Relaxed structures: P63/mmc Re(0001) on P-1 Mg2V2O7(001)

12 cells of Re(0001) on 3 of Mg2V2O7(001), with [11-20] along [010]; the film is strained by +2.9% and −3.1% in the plane and +0.1% along its normal. The learned potential PET-MAD placed the film on the substrate, for up to three pairs of terminations. DFT then relaxed up to 6 Å on each side of the interface, with the rest of the substrate held and the rest of the film rigid, and the same atoms of each slab alone.

The interface (Mg24O84Re72V24), relaxed in r2SCAN+rVV10:
204
Lattice="-0.7843 5.3092 0 -14.7689 0 0 0 0 46.08" pbc="T T F"
O -12.134 3.109 6.875
O -7.211 3.109 6.875
O -2.288 3.109 6.875
O -13.797 0.848 7.142
O -8.874 0.848 7.142
O -3.951 0.848 7.142
Mg -10.739 4.484 7.453
Mg -5.816 4.484 7.453
Mg -0.893 4.484 7.453
V -13.218 2.268 7.832
V -8.295 2.268 7.832
V -3.372 2.268 7.832
O -14.488 3.264 8.414
O -9.565 3.264 8.414
O -4.642 3.264 8.414
O -11.891 5.15 8.823
O -6.968 5.15 8.823
O -2.045 5.15 8.823
O -12.53 2.033 9.497
O -7.607 2.033 9.497
O -2.684 2.033 9.497
V -11.566 0.669 10.148
V -6.643 0.669 10.148
V -1.72 0.669 10.148
Mg -14.031 3.04 10.64
Mg -9.108 3.04 10.64
Mg -4.185 3.04 10.64
O -10.177 1.285 10.926
O -5.254 1.285 10.926
O -0.331 1.285 10.926
O -13.293 4.901 11.081
O -8.37 4.901 11.081
O -3.447 4.901 11.081
O -10.585 3.85 11.912
O -5.662 3.85 11.912
O -0.739 3.85 11.912
O -12.858 2.145 12.164
O -7.935 2.145 12.164
O -3.012 2.145 12.164
Mg -13.925 0.385 12.374
Mg -9.002 0.385 12.374
Mg -4.079 0.385 12.374
V -11.503 2.856 12.937
V -6.58 2.856 12.937
V -1.657 2.856 12.937
O -10.452 1.557 13.631
O -5.529 1.557 13.631
O -0.606 1.557 13.631
O -12.002 3.76 14.211
O -7.079 3.76 14.211
O -2.156 3.76 14.211
O -14.385 5.254 14.383
O -9.462 5.254 14.383
O -4.539 5.254 14.383
V -14.681 1.019 15.185
V -9.758 1.019 15.185
V -4.835 1.019 15.185
Mg -13.207 4.243 15.695
Mg -8.284 4.243 15.695
Mg -3.36 4.243 15.695
O -13.895 2.345 15.863
O -8.972 2.345 15.863
O -4.049 2.345 15.863
O -11.19 0.575 16.114
O -6.267 0.575 16.114
O -1.344 0.575 16.114
O -14.532 5.246 16.955
O -9.609 5.246 16.955
O -4.686 5.246 16.955
O -11.827 3.476 17.206
O -6.904 3.476 17.206
O -1.981 3.476 17.206
Mg -12.515 1.578 17.374
Mg -7.592 1.578 17.374
Mg -2.669 1.578 17.374
V -11.041 4.802 17.884
V -6.118 4.802 17.884
V -1.195 4.802 17.884
O -11.337 0.567 18.687
O -6.414 0.567 18.687
O -1.491 0.567 18.687
O -13.72 2.061 18.858
O -8.797 2.061 18.858
O -3.874 2.061 18.858
O -15.27 4.264 19.439
O -10.347 4.264 19.439
O -5.424 4.264 19.439
V -14.219 2.966 20.133
V -9.296 2.966 20.133
V -4.373 2.966 20.133
Mg -11.012 0.127 20.695
Mg -6.089 0.127 20.695
Mg -1.166 0.127 20.695
O -12.861 3.672 20.89
O -7.952 3.671 20.919
O -3.015 3.668 20.902
O -10.226 1.972 21.162
O -5.3 1.969 21.159
O -0.37 1.96 21.16
O -12.447 0.928 22.007
O -7.519 0.934 21.978
O -2.616 0.912 21.963
O -5.699 4.528 22.147
O -0.783 4.548 22.19
O -10.646 4.572 22.19
Mg -11.681 2.779 22.39
Mg -6.779 2.791 22.406
Mg -1.83 2.752 22.363
V -4.307 5.141 22.918
V -14.149 5.156 22.952
V -9.266 5.23 22.952
O -13.135 3.793 23.525
O -3.273 3.804 23.557
O -8.3 3.881 23.628
O -4.006 0.628 24.265
O -8.901 0.8 24.276
O -13.75 0.589 24.368
O -1.422 2.262 24.49
O -6.356 2.558 24.538
O -11.281 2.468 24.621
V -2.585 3.339 25.142
V -12.499 3.525 25.195
V -7.578 3.547 25.244
Mg -5.229 1.345 25.568
Mg -0.25 1.204 25.679
Mg -10.1 1.338 25.68
O -1.913 4.65 26.034
O -11.833 4.916 25.966
O -3.828 2.642 26.106
O -13.805 2.841 26.087
O -6.939 4.95 26.053
O -8.718 2.771 26.334
Re -6.146 0.339 28.125
Re -3.857 2.271 28.132
Re -11.698 4.912 28.096
Re -13.9 3.07 28.16
Re -1.684 4.124 28.17
Re -8.657 1.394 28.259
Re -9.116 3.958 28.288
Re -13.466 0.441 28.362
Re -1.344 1.409 28.387
Re -11.335 2.236 28.372
Re -6.443 3.036 28.378
Re -4.298 4.921 28.373
Re -7.659 0.149 30.345
Re -5.446 1.887 30.342
Re -13.212 4.562 30.345
Re -0.292 0.135 30.416
Re -10.257 1.014 30.356
Re -2.887 1.047 30.435
Re -12.876 1.933 30.425
Re -8.07 2.795 30.411
Re -0.65 2.841 30.378
Re -10.643 3.72 30.376
Re -3.249 3.668 30.358
Re -5.874 4.584 30.399
Re -6.099 0.447 32.693
Re -13.475 0.454 32.676
Re -8.687 1.326 32.682
Re -1.301 1.343 32.682
Re -11.274 2.216 32.673
Re -3.903 2.223 32.699
Re -13.871 3.114 32.697
Re -6.485 3.096 32.674
Re -9.076 3.987 32.676
Re -1.7 3.996 32.692
Re -11.676 4.874 32.693
Re -4.288 4.868 32.678
Re -7.645 0.142 34.856
Re -0.26 0.142 34.856
Re -10.237 1.027 34.856
Re -2.853 1.027 34.856
Re -12.829 1.912 34.856
Re -5.445 1.912 34.856
Re -8.037 2.796 34.856
Re -0.653 2.796 34.856
Re -10.629 3.681 34.856
Re -3.245 3.681 34.856
Re -13.221 4.566 34.856
Re -5.837 4.566 34.856
Re -13.456 0.452 37.116
Re -6.072 0.452 37.116
Re -8.664 1.337 37.116
Re -1.279 1.337 37.116
Re -11.256 2.222 37.116
Re -3.871 2.222 37.116
Re -13.848 3.107 37.116
Re -6.464 3.107 37.116
Re -9.056 3.992 37.116
Re -1.671 3.992 37.116
Re -11.648 4.877 37.116
Re -4.264 4.877 37.116
Re -7.642 0.143 39.241
Re -0.257 0.143 39.241
Re -10.234 1.028 39.241
Re -2.849 1.028 39.241
Re -12.826 1.913 39.241
Re -5.441 1.913 39.241
Re -8.034 2.797 39.241
Re -0.649 2.797 39.241
Re -10.626 3.682 39.241
Re -3.242 3.682 39.241
Re -13.218 4.567 39.241
Re -5.834 4.567 39.241

The strained slab of P63/mmc Re(0001) alone (Re72), relaxed in r2SCAN+rVV10:
72
Lattice="-0.7843 5.3092 0 -14.7689 0 0 0 0 24" pbc="T T F"
Re -13.485 0.451 6.521
Re -6.1 0.451 6.521
Re -8.692 1.336 6.521
Re -1.308 1.336 6.521
Re -11.285 2.221 6.521
Re -3.9 2.221 6.521
Re -13.877 3.106 6.521
Re -6.492 3.106 6.521
Re -9.084 3.99 6.521
Re -1.7 3.99 6.521
Re -11.677 4.875 6.521
Re -4.292 4.875 6.521
Re -7.671 0.153 8.619
Re -0.286 0.153 8.619
Re -10.263 1.038 8.619
Re -2.879 1.038 8.619
Re -12.855 1.923 8.619
Re -5.471 1.923 8.619
Re -8.063 2.808 8.619
Re -0.679 2.808 8.619
Re -10.655 3.692 8.619
Re -3.271 3.692 8.619
Re -13.248 4.577 8.619
Re -5.863 4.577 8.619
Re -13.482 0.451 10.928
Re -6.098 0.451 10.928
Re -8.69 1.336 10.928
Re -1.306 1.336 10.928
Re -11.282 2.221 10.928
Re -3.898 2.221 10.928
Re -13.874 3.106 10.928
Re -6.49 3.106 10.928
Re -9.082 3.99 10.928
Re -1.698 3.99 10.928
Re -11.674 4.875 10.928
Re -4.29 4.875 10.928
Re -7.645 0.144 13.106
Re -0.26 0.144 13.106
Re -10.237 1.029 13.106
Re -2.853 1.029 13.106
Re -12.829 1.914 13.106
Re -5.445 1.914 13.106
Re -8.037 2.799 13.106
Re -0.652 2.799 13.106
Re -10.629 3.684 13.106
Re -3.245 3.684 13.106
Re -13.221 4.569 13.106
Re -5.837 4.569 13.106
Re -13.456 0.455 15.366
Re -6.071 0.455 15.366
Re -8.664 1.34 15.366
Re -1.279 1.34 15.366
Re -11.256 2.225 15.366
Re -3.871 2.225 15.366
Re -13.848 3.109 15.366
Re -6.463 3.109 15.366
Re -9.056 3.994 15.366
Re -1.671 3.994 15.366
Re -11.648 4.879 15.366
Re -4.263 4.879 15.366
Re -7.641 0.145 17.492
Re -0.257 0.145 17.492
Re -10.234 1.03 17.492
Re -2.849 1.03 17.492
Re -12.826 1.915 17.492
Re -5.441 1.915 17.492
Re -8.034 2.8 17.492
Re -0.649 2.8 17.492
Re -10.626 3.685 17.492
Re -3.241 3.685 17.492
Re -13.218 4.569 17.492
Re -5.834 4.569 17.492
